Relaxed surfaces of Sn3Te7Ca4 (R-3m)

Miller indices refer to the conventional cell with roughly a = 4.5 Å, c = 77.7 Å. A slab's termination, or an adsorbate's site, needn't be the most stable one. Unless it was free, the lattice is the bulk crystal's, which may come from another functional.

A (0 1 -1 14) slab (16 Ca, 12 Sn and 28 Te atoms), relaxed in r2SCAN+rVV10:
56
Lattice="4.4887 0 0 0 31.6143 0 0 0 24.6014" pbc="T T F"
Te 0 0.026 7.49
Te 0 4.654 7.501
Te 0 9.08 7.452
Te 0 13.527 7.484
Te 0 18.135 7.495
Te 0 22.582 7.492
Te 0 27.191 7.497
Ca 2.244 11.294 7.644
Sn 2.244 2.408 7.666
Ca 2.244 6.883 7.688
Sn 2.244 15.899 7.672
Ca 2.244 20.361 7.666
Sn 2.244 24.96 7.679
Ca 2.244 29.416 7.672
Sn 0 0.006 10.515
Sn 0 13.512 10.509
Sn 0 22.559 10.519
Te 2.244 2.379 10.639
Ca 0 4.643 10.635
Ca 0 18.144 10.633
Ca 0 27.199 10.636
Ca 0 9.108 10.659
Te 2.244 11.336 10.73
Te 2.244 15.895 10.66
Te 2.244 20.384 10.747
Te 2.244 24.949 10.665
Te 2.244 6.894 10.791
Te 2.244 29.436 10.751
Te 0 4.644 13.811
Te 0 0.202 13.872
Ca 2.244 2.43 13.943
Te 0 13.716 13.851
Te 0 18.204 13.936
Te 0 22.769 13.855
Te 0 27.258 13.942
Ca 2.244 6.895 13.966
Te 0 9.159 13.963
Ca 2.244 15.954 13.966
Ca 2.244 25.008 13.968
Sn 2.244 11.532 14.086
Sn 2.244 20.593 14.083
Sn 2.244 29.641 14.092
Ca 0 4.655 16.913
Sn 0 9.13 16.935
Ca 0 13.736 16.93
Sn 0 18.193 16.923
Ca 0 22.792 16.935
Sn 0 27.253 16.93
Ca 0 0.244 16.957
Te 2.244 2.458 17.149
Te 2.244 6.884 17.101
Te 2.244 11.512 17.111
Te 2.244 15.962 17.105
Te 2.244 20.57 17.11
Te 2.244 25.017 17.106
Te 2.244 29.625 17.117

A (0001) slab (8 Ca, 6 Sn and 14 Te atoms), relaxed in r2SCAN+rVV10:
28
Lattice="4.4887 0 0 0 7.7747 0 0 0 40.9114" pbc="T T F"
Sn 0 7.581 7.929
Te 2.244 1.269 9.306
Te 0 5.17 9.389
Ca 0 2.611 11.239
Ca 2.244 6.45 11.171
Te 0 0.014 13.049
Te 2.244 3.87 13.056
Sn 2.244 1.288 14.893
Sn 0 5.181 14.943
Te 0 2.594 16.781
Te 2.244 6.472 16.781
Ca 0 0.003 18.629
Ca 2.244 3.884 18.626
Te 2.244 1.296 20.456
Te 0 5.183 20.456
Ca 0 2.589 22.283
Ca 2.244 6.482 22.285
Te 2.244 3.894 24.131
Te 0 7.772 24.131
Sn 2.244 1.303 26.019
Sn 0 5.185 25.968
Te 0 2.577 27.862
Te 2.244 6.496 27.856
Ca 2.244 3.916 29.741
Ca 0 7.755 29.673
Te 0 5.197 31.522
Te 2.244 1.323 31.605
Sn 0 2.785 32.982

A (0 1 -1 11) slab (24 Ca, 18 Sn and 42 Te atoms), relaxed in r2SCAN+rVV10 with the first 30 atoms held:
84
Lattice="8.9775 0 0 2.2444 29.5556 0 0 0 25.2363" pbc="T T F"
Sn 2.244 27.299 10.915
Sn 6.733 27.299 10.915
Te 4.489 25.039 11.151
Te 8.977 25.039 11.151
Ca 2.244 22.803 11.398
Ca 6.733 22.803 11.398
Te 4.489 20.566 11.646
Te 8.977 20.566 11.646
Sn 2.244 18.307 11.882
Sn 6.733 18.307 11.882
Te 4.489 16.049 12.118
Te 8.977 16.049 12.118
Ca 2.244 13.811 12.365
Ca 6.733 13.811 12.365
Te 4.489 11.575 12.613
Te 8.977 11.575 12.613
Sn 2.244 9.315 12.848
Sn 6.733 9.315 12.848
Te 4.489 7.059 13.085
Te 8.977 7.059 13.085
Ca 2.244 4.818 13.331
Ca 6.733 4.818 13.331
Te 4.489 2.592 13.585
Te 8.977 2.592 13.585
Ca 2.244 0.365 13.838
Ca 6.733 0.365 13.838
Te 2.244 27.681 14.084
Te 6.733 27.681 14.084
Sn 4.489 25.424 14.321
Sn 8.977 25.424 14.321
Sn 8.977 28.658 7.642
Te 2.205 26.817 7.805
Te 6.779 26.811 7.795
Ca 4.488 24.625 8.124
Ca 8.982 24.621 8.122
Te 2.268 22.395 8.252
Te 6.713 22.396 8.281
Sn 8.973 20.139 8.647
Sn 4.489 20.211 8.637
Te 6.745 17.859 8.747
Te 2.234 17.858 8.76
Ca 4.492 15.669 9.043
Ca 8.975 15.66 9.042
Te 6.729 13.449 9.228
Te 2.248 13.451 9.228
Sn 4.485 11.203 9.611
Sn 8.984 11.194 9.612
Te 2.243 8.889 9.698
Te 6.734 8.896 9.691
Ca 4.502 6.699 9.994
Ca 8.963 6.697 9.994
Te 6.731 4.448 10.105
Te 2.245 4.498 10.093
Ca 4.428 2.292 10.518
Ca 9.035 2.295 10.518
Te 6.734 0.053 10.562
Te 2.24 0.035 10.681
Te 2.248 23.126 14.556
Ca 4.431 20.878 14.743
Ca 9.038 20.877 14.744
Te 6.733 23.109 14.681
Te 6.734 18.732 15.033
Sn 4.501 16.395 15.123
Sn 8.965 16.393 15.122
Te 2.246 18.675 15.059
Te 6.733 14.142 15.506
Te 2.245 14.155 15.505
Ca 4.485 11.931 15.691
Ca 8.982 11.931 15.691
Te 2.244 9.735 15.989
Te 6.734 9.737 15.985
Sn 4.49 7.418 16.09
Sn 8.973 7.422 16.089
Te 2.248 5.187 16.458
Te 6.729 5.189 16.466
Ca 4.487 2.948 16.638
Ca 8.978 2.963 16.637
Te 6.746 0.781 17.04
Te 2.23 0.786 17.069
Ca 2.245 28.12 17.122
Ca 6.73 28.11 17.125
Te 4.524 25.91 17.426
Te 8.938 25.914 17.436
Sn 6.734 24.077 17.602

A (01-18) slab (24 Ca, 18 Sn and 42 Te atoms), relaxed in r2SCAN+rVV10 with the first 32 atoms held:
84
Lattice="8.9775 0 0 0 27.8895 0 0 0 25.8504" pbc="T T F"
Te 2.244 9.738 11.119
Te 6.733 9.738 11.119
Sn 2.244 23.692 11.123
Sn 6.733 23.692 11.123
Sn 0 7.524 11.628
Sn 4.489 7.524 11.628
Te 0 21.478 11.632
Te 4.489 21.478 11.632
Te 2.244 5.313 12.139
Te 6.733 5.313 12.139
Ca 2.244 19.288 12.151
Ca 6.733 19.288 12.151
Ca 0 3.119 12.656
Ca 4.489 3.119 12.656
Te 0 17.098 12.67
Te 4.489 17.098 12.67
Te 2.244 0.941 13.18
Te 6.733 0.941 13.18
Sn 2.244 14.885 13.18
Sn 6.733 14.885 13.18
Te 0 12.673 13.69
Te 4.489 12.673 13.69
Ca 0 26.651 13.703
Ca 4.489 26.651 13.703
Ca 2.244 10.482 14.209
Ca 6.733 10.482 14.209
Te 2.244 24.458 14.221
Te 6.733 24.458 14.221
Te 0 8.293 14.728
Te 4.489 8.293 14.728
Sn 0 22.247 14.732
Sn 4.489 22.247 14.732
Te 8.97 11.052 7.557
Sn 0.004 24.651 7.702
Te 2.205 22.842 8.078
Te 6.769 22.852 8.089
Sn 1.967 9.026 8.188
Sn 6.965 8.994 8.2
Te 8.958 6.782 8.543
Te 4.533 6.618 8.666
Ca 4.493 20.726 8.675
Ca 8.973 20.724 8.672
Ca 6.688 4.493 9.137
Te 2.255 18.539 9.102
Te 6.723 18.53 9.075
Ca 2.312 4.545 9.204
Te 4.497 2.322 9.492
Te 0.004 2.357 9.485
Sn 0.002 16.417 9.721
Sn 4.483 16.386 9.73
Ca 6.693 0.247 10.18
Ca 2.294 0.25 10.18
Te 2.266 14.13 10.168
Te 6.713 14.137 10.176
Ca 8.976 11.982 10.481
Te 0.002 25.926 10.492
Te 4.493 25.922 10.62
Ca 4.492 12.036 10.663
Sn 6.734 5.766 15.133
Te 6.731 20.011 15.237
Te 2.245 20.01 15.364
Sn 2.247 6.184 15.629
Ca 4.539 17.832 15.697
Ca 8.927 17.834 15.701
Te 4.504 3.809 15.76
Te 8.963 3.811 15.775
Ca 2.244 1.621 16.181
Ca 6.735 1.633 16.197
Te 2.248 15.721 16.296
Te 6.734 15.734 16.308
Sn 4.509 13.493 16.621
Sn 8.969 13.5 16.6
Te 8.971 27.413 16.836
Te 4.497 27.423 16.866
Te 2.247 11.444 17.232
Ca 2.248 25.225 17.193
Ca 6.732 25.239 17.187
Te 6.723 11.142 17.342
Ca 0.2 9.234 17.602
Ca 4.279 9.22 17.6
Te 0.038 23.091 17.77
Te 4.457 23.084 17.759
Sn 2.244 21.296 18.161
Te 2.232 7.122 18.429
